Relaxed surfaces of K4Mo14N21 (P-6)

Miller indices refer to the conventional cell with roughly a = 7.6 Å, c = 9.5 Å. A slab's termination, or an adsorbate's site, needn't be the most stable one. Unless it was free, the lattice is the bulk crystal's, which may come from another functional.

A (0001) slab with K2 beyond the crystal's formula (K10Mo28N42), relaxed in r2SCAN:
80
Lattice="7.6231 0 0 -3.8115 6.6018 0 0 0 34.8043" pbc="T T F"
K 5.186 0.484 7.997
K 1.638 1.869 7.997
K 4.611 4.249 7.997
N 3.812 2.201 9.914
N 1.623 0.293 9.979
N 6.558 1.259 9.979
N 1.077 3.158 10.009
N -1.615 4.09 10.009
N 3.254 5.05 9.979
N 0.538 5.956 10.009
Mo 3.264 0.628 11.161
Mo 0.543 1.572 11.181
Mo 5.447 2.513 11.161
Mo 2.723 3.461 11.161
Mo 0 4.401 11.18
Mo -2.722 5.346 11.181
Mo 2.179 6.286 11.181
N 1.638 0.314 12.584
N 6.533 1.262 12.584
N 3.812 2.201 12.576
N 1.095 3.145 12.596
N -1.636 4.081 12.596
N 3.264 5.027 12.584
N 0.54 5.978 12.596
Mo 3.267 0.628 14.015
Mo 0.545 1.572 14.012
Mo 5.446 2.515 14.015
Mo 2.722 3.458 14.015
Mo 0 4.401 14.006
Mo -2.723 5.344 14.012
Mo 2.178 6.288 14.012
N 1.631 0.297 15.174
N 6.551 1.264 15.174
N 3.812 2.201 15.213
N 1.088 3.144 15.191
N -1.633 4.087 15.191
N 3.253 5.041 15.174
N 0.545 5.972 15.191
K 5.26 0.796 17.402
K 1.871 1.649 17.402
K 4.304 4.157 17.402
K 0 4.401 17.402
N 1.631 0.297 19.63
N 6.551 1.264 19.63
N 3.812 2.201 19.591
N 1.088 3.144 19.613
N -1.633 4.087 19.613
N 3.253 5.041 19.63
N 0.545 5.972 19.613
Mo 3.267 0.628 20.789
Mo 0.545 1.572 20.792
Mo 5.446 2.515 20.789
Mo 2.722 3.458 20.789
Mo 0 4.401 20.798
Mo -2.723 5.344 20.792
Mo 2.178 6.288 20.792
N 1.638 0.314 22.22
N 6.533 1.262 22.22
N 3.812 2.201 22.228
N 1.095 3.145 22.208
N -1.636 4.081 22.208
N 3.264 5.027 22.22
N 0.54 5.978 22.208
Mo 3.264 0.628 23.643
Mo 0.543 1.572 23.624
Mo 5.447 2.513 23.643
Mo 2.723 3.461 23.643
Mo 0 4.401 23.624
Mo -2.722 5.346 23.624
Mo 2.179 6.286 23.624
N 1.623 0.293 24.825
N 6.558 1.259 24.825
N 1.077 3.158 24.795
N -1.615 4.09 24.795
N 3.254 5.05 24.825
N 0.538 5.956 24.795
N 3.812 2.201 24.89
K 5.186 0.484 26.808
K 1.638 1.869 26.808
K 4.611 4.249 26.808

A (0001) slab with K6 beyond the crystal's formula (K14Mo28N42), relaxed in r2SCAN:
84
Lattice="7.6231 0 0 0 13.2036 0 0 0 25.1821" pbc="T T F"
K 0.919 1.771 7.949
K 4.973 0.88 8.044
K 4.561 4.169 8.036
K 1.882 6.486 7.97
K 5.907 8.167 8.022
K 0.535 10.613 8.024
K 3.831 10.942 7.957
N 3.82 2.251 9.942
N 0.008 8.813 9.947
N 1.642 0.337 9.96
N 6.572 1.302 9.961
N 1.1 3.193 10.002
N 6.02 4.12 10.013
N 3.258 5.088 9.992
N 0.54 6.001 10.017
N 5.438 6.899 10.015
N 2.739 7.883 9.978
N 4.912 9.753 9.96
N 2.195 10.714 9.964
N 7.065 11.676 9.967
N 4.358 12.583 9.961
Mo 3.272 0.659 11.149
Mo 0.558 1.603 11.179
Mo 5.458 2.547 11.173
Mo 2.73 3.492 11.174
Mo 0.011 4.432 11.185
Mo 4.908 5.369 11.204
Mo 2.183 6.32 11.203
Mo 7.085 7.254 11.189
Mo 4.359 8.195 11.174
Mo 1.642 9.139 11.159
Mo 6.542 10.086 11.16
Mo 3.821 11.025 11.173
Mo 1.097 11.977 11.152
Mo 5.999 12.918 11.154
N 1.644 0.339 12.569
N 6.541 1.291 12.584
N 3.82 2.23 12.59
N 1.105 3.171 12.607
N 5.997 4.108 12.613
N 3.272 5.057 12.613
N 0.548 6.006 12.618
N 5.456 6.941 12.613
N 2.73 7.893 12.598
N 0.008 8.832 12.593
N 4.917 9.773 12.575
N 2.185 10.71 12.57
N 7.083 11.659 12.569
N 4.359 12.607 12.564
Mo 3.273 0.652 13.993
Mo 0.548 1.593 14.008
Mo 5.453 2.537 14.023
Mo 2.73 3.484 14.022
Mo 0.009 4.424 14.009
Mo 4.908 5.375 14.03
Mo 2.188 6.316 14.028
Mo 7.083 7.261 14.033
Mo 4.37 8.205 14.003
Mo 1.647 9.148 14.009
Mo 6.542 10.094 14.008
Mo 3.822 11.034 13.997
Mo 1.096 11.971 13.978
Mo 5.994 12.922 13.979
N 1.627 0.298 15.167
N 6.55 1.281 15.204
N 3.819 2.211 15.235
N 1.1 3.151 15.222
N 6.007 4.112 15.218
N 3.253 5.074 15.215
N 0.546 5.981 15.221
N 5.454 6.938 15.222
N 2.76 7.904 15.221
N 0.008 8.853 15.24
N 4.912 9.795 15.18
N 2.208 10.722 15.169
N 7.07 11.689 15.191
N 4.352 12.603 15.165
K 1.161 7.482 17.138
K 0.75 10.77 17.146
K 2.095 1.565 17.16
K 4.346 4.011 17.158
K 0.02 4.34 17.225
K 4.731 8.373 17.234
K 5.693 13.088 17.212

A (0001) slab with K2 beyond the crystal's formula (K18Mo56N84), relaxed in r2SCAN:
158
Lattice="7.6231 0 0 0 13.2036 0 0 0 34.8043" pbc="T T F"
K 1.994 1.897 8.046
K 5.524 2.306 7.979
K 6.571 5.916 8.04
K 4.059 11.006 7.98
K 0.448 10.341 8.059
N 1.614 0.314 9.989
N 6.527 1.267 10.005
N 3.797 2.211 9.975
N 1.052 3.16 9.989
N 5.968 4.089 9.961
N 3.249 5.034 9.985
N 0.526 5.991 10.001
N 5.423 6.942 10.004
N 2.704 7.888 9.991
N 7.595 8.805 9.999
N 4.89 9.762 10.004
N 2.178 10.707 9.97
N 7.044 11.646 9.987
N 4.337 12.596 9.987
Mo 2.163 6.299 11.136
Mo 3.251 0.638 11.176
Mo 0.524 1.579 11.181
Mo 5.426 2.527 11.193
Mo 2.702 3.475 11.163
Mo 7.603 4.41 11.168
Mo 4.875 5.353 11.159
Mo 7.06 7.245 11.185
Mo 4.333 8.187 11.155
Mo 1.618 9.126 11.169
Mo 6.512 10.072 11.185
Mo 3.793 11.02 11.194
Mo 1.07 11.961 11.168
Mo 5.971 12.902 11.17
N 1.617 0.322 12.588
N 6.516 1.27 12.595
N 3.788 2.215 12.599
N 1.071 3.156 12.588
N 5.968 4.103 12.583
N 3.244 5.043 12.579
N 0.529 5.987 12.59
N 5.423 6.926 12.589
N 2.704 7.871 12.583
N 7.605 8.814 12.605
N 4.883 9.753 12.599
N 2.153 10.698 12.589
N 7.056 11.644 12.59
N 4.338 12.594 12.595
Mo 3.247 0.641 14.024
Mo 0.524 1.583 14.013
Mo 5.426 2.531 14.025
Mo 2.7 3.473 14.016
Mo 7.605 4.415 14
Mo 4.879 5.359 14.004
Mo 2.16 6.301 13.996
Mo 7.061 7.241 14.022
Mo 4.336 8.183 14.005
Mo 1.616 9.129 14.02
Mo 6.511 10.073 14.027
Mo 3.791 11.016 14.009
Mo 1.067 11.959 14.01
Mo 5.971 12.903 14.014
N 1.608 0.308 15.176
N 6.529 1.279 15.18
N 3.788 2.216 15.223
N 1.064 3.159 15.189
N 5.972 4.107 15.189
N 3.234 5.055 15.167
N 0.53 5.983 15.188
N 5.424 6.912 15.174
N 2.719 7.879 15.17
N 7.605 8.816 15.224
N 4.875 9.758 15.195
N 2.158 10.704 15.192
N 7.043 11.656 15.178
N 4.334 12.586 15.195
K 5.23 0.813 17.402
K 1.844 1.666 17.402
K 4.285 4.184 17.402
K 7.602 4.418 17.402
K 1.436 7.404 17.402
K 5.661 8.265 17.402
K 0.475 10.771 17.402
K 3.79 11.016 17.402
N 1.608 0.308 19.628
N 6.529 1.279 19.625
N 3.788 2.216 19.581
N 1.064 3.159 19.615
N 5.972 4.107 19.615
N 3.234 5.055 19.637
N 0.53 5.983 19.617
N 5.424 6.912 19.63
N 2.719 7.879 19.635
N 7.605 8.816 19.581
N 4.875 9.758 19.61
N 2.158 10.704 19.612
N 7.043 11.656 19.626
N 4.334 12.586 19.609
Mo 3.247 0.641 20.781
Mo 0.524 1.583 20.792
Mo 5.426 2.531 20.779
Mo 2.7 3.473 20.788
Mo 7.605 4.415 20.805
Mo 4.879 5.359 20.8
Mo 2.16 6.301 20.808
Mo 7.061 7.241 20.783
Mo 4.336 8.183 20.799
Mo 1.616 9.129 20.784
Mo 6.511 10.073 20.777
Mo 3.791 11.016 20.795
Mo 1.067 11.959 20.794
Mo 5.971 12.903 20.79
N 1.617 0.322 22.216
N 6.516 1.27 22.209
N 3.788 2.215 22.205
N 1.071 3.156 22.216
N 5.968 4.103 22.221
N 3.244 5.043 22.225
N 0.529 5.987 22.214
N 5.423 6.926 22.215
N 2.704 7.871 22.221
N 7.605 8.814 22.199
N 4.883 9.753 22.206
N 2.153 10.698 22.215
N 7.056 11.644 22.214
N 4.338 12.594 22.209
Mo 3.251 0.638 23.628
Mo 0.524 1.579 23.623
Mo 5.426 2.527 23.611
Mo 2.702 3.475 23.641
Mo 7.603 4.41 23.636
Mo 4.875 5.353 23.645
Mo 7.06 7.245 23.62
Mo 4.333 8.187 23.65
Mo 1.618 9.126 23.635
Mo 6.512 10.072 23.619
Mo 3.793 11.02 23.61
Mo 1.07 11.961 23.636
Mo 5.971 12.902 23.634
Mo 2.163 6.299 23.668
N 1.614 0.314 24.816
N 6.527 1.267 24.799
N 3.797 2.211 24.83
N 1.052 3.16 24.815
N 5.968 4.089 24.844
N 3.249 5.034 24.82
N 0.526 5.991 24.804
N 5.423 6.942 24.8
N 2.704 7.888 24.813
N 7.595 8.805 24.805
N 4.89 9.762 24.801
N 2.178 10.707 24.834
N 7.044 11.646 24.817
N 4.337 12.596 24.817
K 0.448 10.341 26.745
K 1.994 1.897 26.758
K 5.524 2.306 26.825
K 6.571 5.916 26.764
K 4.059 11.006 26.825

A (0001) slab with K4 beyond the crystal's formula (K8Mo14N21), relaxed in r2SCAN:
43
Lattice="7.6231 0 0 -3.8115 6.6018 0 0 0 25.1821" pbc="T T F"
K 5.278 0.784 8.006
K 1.852 1.639 8.006
K 4.305 4.178 8.006
K 0 4.401 7.97
N 3.812 2.201 9.92
N 1.626 0.273 9.993
N 6.573 1.272 9.993
N 1.083 3.147 9.971
N -1.628 4.09 9.971
N 3.235 5.057 9.993
N 0.544 5.966 9.971
Mo 3.267 0.626 11.165
Mo 0.549 1.569 11.181
Mo 5.447 2.517 11.165
Mo 2.72 3.459 11.165
Mo 0 4.401 11.185
Mo -2.727 5.342 11.181
Mo 2.178 6.292 11.181
N 1.639 0.309 12.591
N 6.536 1.265 12.591
N 3.812 2.201 12.591
N 1.099 3.143 12.591
N -1.639 4.079 12.591
N 3.259 5.028 12.591
N 0.541 5.982 12.591
Mo 3.267 0.626 14.018
Mo 0.549 1.569 14.002
Mo 5.447 2.517 14.018
Mo 2.72 3.459 14.018
Mo 0 4.401 13.997
Mo -2.727 5.342 14.002
Mo 2.178 6.292 14.002
N 1.626 0.273 15.189
N 6.573 1.272 15.189
N 1.083 3.147 15.211
N -1.628 4.09 15.211
N 3.235 5.057 15.189
N 0.544 5.966 15.211
N 3.812 2.201 15.262
K 5.278 0.784 17.176
K 1.852 1.639 17.176
K 4.305 4.178 17.176
K 0 4.401 17.212
